Relaxed structures: amorphous Ta51La38Hf11 oxide

A learned potential made each cell by melting and quenching, and DFT then relaxed it at 0 K.

A cell of the glass, with its volume free (Hf4La12O66Ta16), relaxed in r2SCAN+rVV10:
98
Lattice="11.1203 0 0 0 11.1203 0 0 0 11.1203" pbc="T T T"
O 4.747 6.03 0.053
O 0.303 6.313 0.081
O 2.687 7.978 0.439
Ta 6.899 9.535 0.361
O 5.349 3.457 0.455
O 10.967 3.784 0.49
Ta 9.998 0.245 0.668
O 2.72 3.547 0.747
O 8.233 1.166 0.759
Ta 1.335 4.911 0.89
O 5.749 8.168 1.025
O 8.947 6.3 1.129
O 8.605 3.705 1.308
O 11.095 9.979 1.351
La 6.9 5.336 1.537
Ta 4.069 7.222 1.532
O 8.331 9.883 1.525
O 5.516 10.853 1.499
O 2.612 5.83 2.113
O 2.673 10.559 2.056
La 9.834 8.046 2.234
O 10.229 1.471 2.321
Ta 10.056 3.331 2.424
O 0.942 7.594 2.6
O 0.395 4.675 2.741
O 5.022 5.99 2.722
La 3.924 3.63 2.934
O 3.946 8.581 2.938
La 7.53 1.016 2.998
Ta 4.46 10.599 3.025
O 6.363 3.326 3.244
Hf 1.698 9.224 3.357
O 4.134 1.253 3.686
O 1.883 2.537 3.714
O 8.973 3.229 3.936
O 7.777 8.063 3.982
O 6.132 10.409 3.951
Hf 1.35 6.131 4.079
O 11.008 9.725 4.098
O 10.304 6.735 4.291
O 7.546 5.522 4.428
O 3.118 5.125 4.648
O 2.812 10.465 4.68
O 2.153 7.833 4.849
Ta 2.358 1.26 4.901
Ta 7.114 3.691 5.014
La 5.162 6.646 4.991
O 8.517 11.033 5.086
O 6.669 1.686 5.195
Ta 8.721 6.873 5.297
Hf 7.045 9.326 5.445
O 0.621 0.778 5.505
O 5.131 8.832 5.691
O 5.58 4.317 5.841
Ta 10.43 10.429 5.763
O 0.867 5.441 5.933
O 9.192 8.722 6.116
O 2.999 2.187 6.456
O 8.249 3.035 6.561
O 9.327 5.555 6.558
O 7.138 7.319 6.554
Ta 7.794 1.204 6.668
La 3.032 8.817 6.865
La 3.082 4.683 7.026
O 0.296 9.572 7.063
O 9.571 0.552 7.244
O 4.145 6.659 7.16
O 7.128 10.347 7.259
O 4.252 11.086 7.252
Ta 10.957 5.501 7.538
O 0.515 3.912 8.13
O 1.279 6.73 8.115
O 6.588 1.472 8.152
Ta 3.232 1.321 8.291
O 1.658 0.495 8.607
Ta 5.663 10.642 8.554
La 6.205 6.629 8.73
La 9.553 8.968 8.703
O 5.312 8.881 8.816
La 10.769 1.846 8.893
O 5.012 4.593 8.872
O 9.879 6.316 9.008
O 3.113 3.002 9.145
O 2.647 8.787 9.203
O 4.195 0.481 9.712
O 9.211 3.294 9.658
Ta 1.587 7.405 9.914
O 9.541 10.914 9.979
O 0.23 8.677 10.121
O 7.718 8.413 10.221
O 6.634 10.931 10.203
La 7.188 2.483 10.301
O 7.462 5.18 10.31
O 2.399 5.481 10.286
Ta 4.057 4.311 10.462
Hf 9.462 5.137 10.637
La 2.027 10.46 10.935
O 0.38 1.105 11.03

A cell of the glass, with its volume free (Hf3La13O68Ta17), relaxed in r2SCAN+rVV10:
101
Lattice="11.3826 0 0 0 11.3826 0 0 0 11.3826" pbc="T T T"
Ta 0.992 7.488 0.154
O 10.093 1.221 0.352
O 2.859 7.691 0.539
O 11.242 3.831 0.634
Hf 5.125 7.494 0.681
O 7.798 11.165 0.659
O 6.043 2.904 0.778
La 5.355 0.04 1.137
O 4.658 5.631 1.129
O 2.746 10.913 1.075
Ta 0.191 2.038 1.304
La 2.637 4.63 1.33
O 8.787 5.148 1.406
O 0.776 8.879 1.518
O 0.305 6.261 1.592
O 4.68 9.241 1.609
La 9.695 10.579 1.747
O 1.959 2.43 1.959
Ta 2.714 9.212 1.957
La 6.516 4.843 2.206
Ta 10.398 4.952 2.16
O 6.559 7.346 2.363
O 11.34 0.662 2.76
O 10.586 3.098 2.896
O 3.171 7.444 2.957
O 4.701 3.227 3.089
O 8.989 8.832 3.147
O 4.72 0.456 3.292
O 8.595 0.742 3.509
La 2.376 0.889 3.659
O 2.351 4.897 3.664
O 2.552 9.894 3.662
Ta 7.359 8.232 3.823
O 10.041 5.496 3.987
O 7.508 3.912 4.197
O 6.073 9.474 4.228
La 6.41 1.526 4.33
Hf 10.129 1.649 4.362
O 5.012 5.654 4.374
Ta 3.975 4.077 4.556
Ta 2.657 6.768 4.613
O 0.951 7.349 4.938
O 7.917 6.787 4.994
O 0.604 1.785 5.222
Ta 8.639 4.873 5.335
O 2.894 2.612 5.385
La 4.141 9.971 5.481
O 8.238 9.484 5.617
O 9.602 3.198 5.658
La 10.285 7.963 5.698
O 3.831 7.712 5.772
O 1.817 10.912 5.821
O 10.244 0.202 6.02
O 4.813 0.781 6.027
O 2.91 5.3 5.974
O 5.169 3.49 6.069
La 0.852 3.963 6.235
O 7.573 0.946 6.31
O 10.204 5.676 6.668
La 5.167 5.977 6.798
Ta 0.689 0.515 6.892
O 7.568 4.915 6.929
Ta 8.581 10.792 6.862
Ta 3.913 2.059 7.074
O 9.945 9.534 7.524
O 0.246 2.221 7.749
O 2.561 0.927 7.828
La 7.476 2.71 7.871
O 2.803 3.571 7.875
O 0.097 7.655 7.894
O 4.495 9.802 7.87
O 6.354 7.361 8.312
O 5.211 2.2 8.435
O 7.454 10.169 8.369
O 0.426 10.799 8.516
O 0.635 4.846 8.64
Ta 10.458 6.075 8.569
O 3.654 6.172 8.623
O 9.043 0.811 8.668
O 8.949 7.239 8.719
Ta 5.733 9.093 8.968
Ta 10.883 9.107 9.159
O 9.237 4.682 9.295
Ta 2.595 4.882 9.256
O 6.353 4.315 9.477
Hf 7.463 6.034 9.461
La 10.59 2.552 9.735
O 7.096 1.636 10.07
La 2.38 11.33 10.09
Ta 7.942 11.256 10.12
O 10.88 7.217 10.299
O 4.67 8.374 10.286
O 1.119 9.116 10.284
O 9.552 9.939 10.305
O 6.183 10.427 10.349
Ta 5.376 2.786 10.453
O 3.68 3.864 10.489
O 4.337 1.212 10.748
O 1.745 5.768 10.784
O 1.068 1.673 10.91
O 6.817 6.831 11.082

A cell of the glass, with its volume free (Hf4La12O66Ta16), relaxed in r2SCAN+rVV10:
98
Lattice="11.199 0 0 0 11.199 0 0 0 11.199" pbc="T T T"
O 7.191 4.514 0.015
O 10.813 0.971 0.113
Ta 6.855 2.541 0.058
La 2.687 4.255 0.259
Ta 4.349 7.551 0.441
O 6.202 8.569 0.474
O 1.602 2.431 0.734
O 9.205 6.211 0.717
O 2.72 6.621 0.725
O 7.333 0.854 0.91
O 8.853 9.345 1.091
O 3.769 9.279 1.155
O 1.698 10.755 1.17
O 5.077 6.5 1.816
Hf 0.574 1.127 1.864
O 9.159 3.815 1.92
Ta 7.133 9.242 1.922
O 6.226 2.963 2.007
La 10.541 7.676 2.043
La 7.115 5.386 2.307
O 3.793 1.026 2.434
O 0.5 5.409 2.371
O 9.98 0.264 2.535
O 3.58 3.939 2.501
O 1.418 8.221 2.78
O 7.533 7.741 2.88
O 5.551 9.799 2.981
Ta 4.602 2.49 3.143
La 8.318 1.739 3.2
O 0.056 2.65 3.22
La 2.575 6.279 3.227
La 2.894 9.945 3.24
Ta 10.431 4.434 3.332
O 9.331 6.048 3.602
O 7.914 10.378 3.736
O 0.962 0.126 3.876
O 6.086 1.174 4.054
O 9.87 8.575 4.113
O 3.968 7.896 4.318
Hf 10.303 10.518 4.379
O 6.629 6.098 4.611
Ta 6.218 10.619 4.608
O 5.585 3.552 4.722
O 8.94 3.635 4.686
O 3.419 2.263 4.865
Hf 8.359 7.499 4.891
O 0.07 4.446 5.167
O 9.491 0.889 5.279
O 3.877 5.414 5.323
O 1.421 6.741 5.334
O 4.234 10.556 5.284
La 0.874 2.045 5.449
Ta 5.176 6.969 5.353
O 6.418 8.546 5.514
Ta 4.214 3.632 5.971
O 11.143 10.027 6.248
O 8.79 6.129 6.318
Ta 9.437 4.274 6.433
O 6.875 10.943 6.399
O 2.262 3.779 6.58
Ta 1.372 5.501 6.633
O 8.639 8.73 6.617
O 1.951 0.458 7.009
Ta 3.616 10.691 7.026
O 10.44 2.788 7.219
O 5.079 6.749 7.24
O 7.893 3.627 7.272
La 8.426 1.278 7.423
O 10.904 5.415 7.517
O 2.434 9.192 7.542
Ta 7.026 9.217 7.584
O 4.54 0.956 7.719
O 4.933 3.576 7.766
O 4.977 9.372 7.801
Ta 0.582 10.255 7.979
O 2.312 6.342 8.059
La 9.653 7.269 8.32
Hf 3.691 7.716 8.434
O 10.463 0.361 8.523
O 7.257 7.627 8.596
O 7.827 10.397 8.768
La 6.508 5.287 8.869
O 11.103 8.875 9.028
Ta 4.483 2.154 9.265
O 8.828 5.289 9.312
O 2.758 2.866 9.363
O 6.516 1.877 9.474
La 0.487 2.199 9.613
O 1.742 10.977 9.566
O 4.717 6.638 9.935
O 3.314 8.807 10.074
O 4.188 0.613 10.476
O 8.734 2.637 10.617
O 11.156 4.317 10.629
O 4.968 3.311 10.772
La 9.031 11.043 10.777
Ta 9.346 4.577 11.002
Ta 2.936 10.493 10.968

A cell of the glass, with its volume free (Hf3La13O68Ta17), relaxed in r2SCAN+rVV10:
101
Lattice="11.4469 0 0 0 11.4469 0 0 0 11.4469" pbc="T T T"
Ta 0.108 1.716 0.4
Ta 1.685 6.031 0.427
O 7.495 7.746 0.422
Hf 8.833 9.131 0.394
O 1.946 2.449 0.534
O 4.551 1.454 0.773
O 0.248 4.711 0.843
La 1.348 9.352 0.829
O 5.861 10.445 0.949
O 11.248 11.379 0.928
La 5.293 7.796 1.306
Ta 3.692 3.186 1.383
O 3.011 4.996 1.383
Ta 3.962 11.113 1.37
O 10.408 8.693 1.564
O 8.436 10.762 1.551
O 8.748 4.147 1.666
O 5.521 3.947 1.764
O 7.149 1.501 2.022
O 1.257 7.056 2.03
O 10.815 2.347 2.052
O 3.64 9.267 2.069
O 2.395 0.09 2.286
Ta 7.185 3.326 2.342
Ta 10.59 4.364 2.291
Ta 6.777 10.856 2.735
O 10.239 6.174 2.893
O 3.265 3.042 3.132
La 10.36 11.176 3.068
O 6.698 9.059 3.186
O 5.018 11.396 3.231
O 4.624 6.839 3.308
O 0.745 9.511 3.292
Ta 11.016 7.908 3.35
O 0.207 4.143 3.824
La 2.476 5.133 4.028
O 7.429 3.596 4.117
O 9.648 8.874 4.163
La 3 10.32 4.228
O 7.875 11.332 4.263
O 9.962 1.535 4.531
O 0.456 7.369 5.047
O 1.801 1.039 5.094
Ta 4.891 6.988 5.124
O 4.605 5.08 5.388
La 7.612 9.027 5.523
O 4.984 8.867 5.627
Ta 8.539 1.234 5.725
O 6.707 6.738 5.7
O 2.976 7.075 5.685
La 0.019 2.875 5.848
O 6.715 1.784 5.938
O 1.752 4.469 6.103
La 6.521 4.278 6.252
O 2.134 9.615 6.295
O 4.157 0.328 6.583
Ta 1.444 7.868 6.628
O 9.037 11.132 6.616
O 9.142 2.769 6.752
Ta 2.291 0.823 6.864
O 0.373 0.555 7.246
O 6.553 10.541 7.33
Hf 5.833 1.043 7.623
O 0.018 8.839 7.721
O 2.477 2.449 7.789
O 8.286 8.713 7.8
O 0.788 6.432 7.889
La 4.3 9.648 7.899
O 5.454 2.962 8.134
Hf 1.837 4.585 8.065
O 0.092 3.706 8.196
O 2.836 7.794 8.318
O 4.087 5.242 8.398
O 7.174 4.972 8.531
Ta 8.263 10.529 8.454
O 2.396 11.048 8.461
O 7.65 1.007 8.682
Ta 0.398 10.864 8.885
O 9.794 6.111 9.043
La 9.363 3.646 9.055
O 9.987 11.041 9.102
Ta 11.04 7.54 9.231
O 5.257 8.037 9.286
O 5.097 0.356 9.388
La 7.537 7.149 9.457
Ta 3.847 6.733 9.57
Ta 5.693 4.131 9.7
La 3.123 1.403 10.043
O 0.652 9.37 10.022
O 0.783 0.811 10.115
O 2.21 5.368 10.058
O 9.602 8.43 10.13
O 7.696 10.149 10.247
O 7.048 3.216 10.62
O 5.469 5.881 10.577
O 4.218 3.441 10.69
O 10.177 2.414 10.831
O 0.387 7.049 10.865
La 6.863 0.829 11.022
O 3.118 10.697 11.199
O 3.154 7.374 11.351

A cell of the glass, with its volume free (Hf4La12O66Ta16), relaxed in r2SCAN+rVV10:
98
Lattice="11.2931 0 0 0 11.2931 0 0 0 11.2931" pbc="T T T"
O 6.836 0.051 0.069
O 6.922 7.586 0.137
La 8.743 9.248 0.143
Hf 4.564 3.201 0.323
O 10.207 11.219 0.357
La 2.67 6.237 0.717
O 3.453 1.437 0.788
O 0.448 5.14 0.762
O 9.977 2.893 1.63
Ta 10.228 1.001 1.802
O 4.592 4.895 1.754
Ta 6.604 0.172 1.874
O 2.232 10.262 1.859
O 0.871 1.554 1.968
O 5.861 2.27 2.011
O 7.228 5.626 1.995
O 4.306 7.676 2.047
O 9.477 7.747 1.954
O 8.294 1.099 2.089
Ta 2.565 0.791 2.289
O 7.36 9.849 2.326
O 4.697 0.021 2.736
La 7.992 3.413 2.788
Ta 5.291 6.328 2.836
La 0.322 4.037 2.856
O 1.923 5.722 2.965
O 3.383 2.388 3.31
Ta 8.522 6.801 3.278
O 10.424 11.137 3.326
O 9.627 5.263 3.398
La 11.106 8.938 3.518
O 6.716 7.456 3.638
La 3.512 9.266 3.789
Ta 5.233 1.838 3.858
O 6.72 0.723 4.056
O 2.39 0.318 4.264
O 4.268 6.286 4.382
O 5.935 3.496 4.547
O 9.268 8.05 4.517
O 0.78 2.49 4.606
O 9.36 2.921 4.593
O 1.666 7.933 4.656
La 7.357 9.716 4.819
Hf 2.263 5.831 4.931
Ta 2.456 2.114 5.231
O 0.323 5.152 5.244
O 7.986 5.568 5.293
O 5.163 9.22 5.323
O 3.066 3.971 5.455
La 10.51 0.906 5.592
O 4.473 1.677 5.68
Hf 9.768 4.526 5.723
O 0.13 9.689 5.823
O 8.826 10.842 6.047
O 2.903 9.749 6.273
Ta 5.244 3.505 6.472
Ta 1.432 8.549 6.659
O 2.389 6.789 6.784
O 7.705 7.954 6.801
O 5.653 5.321 6.922
O 2.01 1.617 6.993
O 10.135 2.917 7.081
Ta 4.7 9.745 7.093
Ta 7.475 6.178 7.154
O 6.288 10.688 7.166
O 6.496 2.61 7.367
O 9.104 5.354 7.556
O 11.19 7.804 7.665
La 9.399 9.454 7.716
O 3.845 3.422 7.864
O 10.725 0.397 8.016
O 5.002 8.182 8.069
O 3.953 11.229 8.294
Ta 3.192 1.644 8.616
La 3.545 5.724 8.608
O 1.924 8.944 8.607
Ta 10.281 2.047 8.718
La 6.566 0.766 9.106
O 6.968 6.344 9.11
O 8.624 1.787 9.395
O 7.452 9.319 9.441
O 1.177 6.035 9.585
Ta 0.436 7.943 9.61
O 11.259 3.389 9.69
O 1.892 1.152 9.764
O 10.533 9.389 9.808
O 4.665 1.952 9.872
Ta 5.856 8.212 9.933
O 10.155 6.919 10.247
O 4.466 6.878 10.351
Ta 10.864 5.099 10.47
O 4.849 9.654 10.506
La 2.646 10.285 10.623
O 3.258 4.332 10.703
O 6.263 3.954 10.936
O 9.057 4.72 10.986
Hf 7.309 5.564 11.02
O 1.51 8.274 11.182

A cell of the glass, with its volume free (Hf3La12O69Ta18), relaxed in r2SCAN+rVV10:
102
Lattice="11.4414 0 0 0 11.4414 0 0 0 11.4414" pbc="T T T"
Ta 1.428 10.779 0.171
Ta 8.787 3.106 0.385
O 10.736 3.385 0.506
O 11.194 6.129 0.462
Ta 9.715 7.341 0.511
O 1.942 2.685 0.771
Ta 0.951 4.271 0.751
La 9.217 10.749 0.918
La 4.348 1.545 1.029
O 3.797 9.039 0.976
O 1.052 9.175 1.123
La 6.307 5.622 1.328
O 2.344 5.691 1.504
O 8.726 1.605 1.62
O 8.187 4.417 1.569
O 2.382 0.048 1.685
O 9.322 8.172 2.088
Ta 5.195 9.522 2.096
O 5.799 11.332 2.136
O 6.375 8.038 2.282
O 5.809 2.899 2.589
O 11.268 11.101 2.745
O 0.767 4.199 2.759
La 1.024 1.771 2.916
O 3.321 2.32 3.29
O 4.931 5.227 3.301
O 0.655 7.265 3.266
La 1.999 9.513 3.282
Ta 1.838 5.758 3.365
O 8.636 10.571 3.513
La 7.453 1.405 3.604
O 4.317 9.551 3.685
O 3.171 7.077 3.889
O 10.013 1.545 3.998
Ta 4.675 3.34 4.04
La 7.837 8.364 4.257
Ta 10.287 11.043 4.338
O 11.242 9.287 4.624
O 1.89 0.071 4.738
O 2.811 4.534 4.743
O 9.422 6.808 4.866
O 0.627 5.6 5.009
Ta 4.568 6.251 5.027
Ta 11.121 7.387 5.033
O 5.634 2.169 5.206
O 0.668 2.44 5.226
O 6.013 7.308 5.287
O 8.141 3.162 5.618
O 5.225 4.577 5.72
O 8.552 0.539 5.785
Hf 9.926 2.362 5.926
O 11.026 0.308 6.042
O 6.873 9.752 5.971
Ta 1.303 4.096 6.134
Ta 1.481 0.817 6.394
O 9.37 9.176 6.486
O 3.645 6.887 6.565
Hf 6.517 3.349 6.846
O 10.934 4.043 6.764
O 0.371 7.431 6.773
Ta 8.239 10.599 7.012
O 2.181 2.552 7.064
O 3.115 0.124 7.218
La 5.385 8.731 7.544
O 1.831 5.081 7.671
O 2.271 8.994 7.668
O 9.756 1.941 7.85
O 7.277 4.927 7.884
Ta 2.226 7.067 7.965
O 0.781 0.126 8.24
O 4.748 3.532 8.281
O 6.868 10.766 8.344
O 6.964 2.273 8.496
La 10.755 8.78 8.55
O 9.534 10.826 8.595
O 6.821 7.572 8.789
Ta 2.739 10.561 8.807
O 9.49 6.704 8.955
La 10.92 4.83 9.126
Ta 10.58 1.034 9.241
O 4.38 9.945 9.224
Ta 7.723 6.058 9.341
O 0.812 7.041 9.292
O 3.469 7.107 9.307
O 0.282 2.512 9.49
La 2.637 2.826 9.457
Hf 7.03 0.606 9.907
Ta 5.773 3.366 9.867
O 1.558 9.54 10.086
O 5.162 1.328 10.157
O 8.871 4.329 10.205
O 2.608 0.391 10.379
O 9.065 1.326 10.418
O 6.238 5.18 10.426
O 1.588 4.756 10.47
O 10.072 8.823 10.915
O 11.26 0.144 11.146
O 4.312 3.54 11.079
O 6.992 2.55 11.231
O 8.034 6.744 11.35
La 2.124 7.396 11.253
O 7.291 10.719 11.308
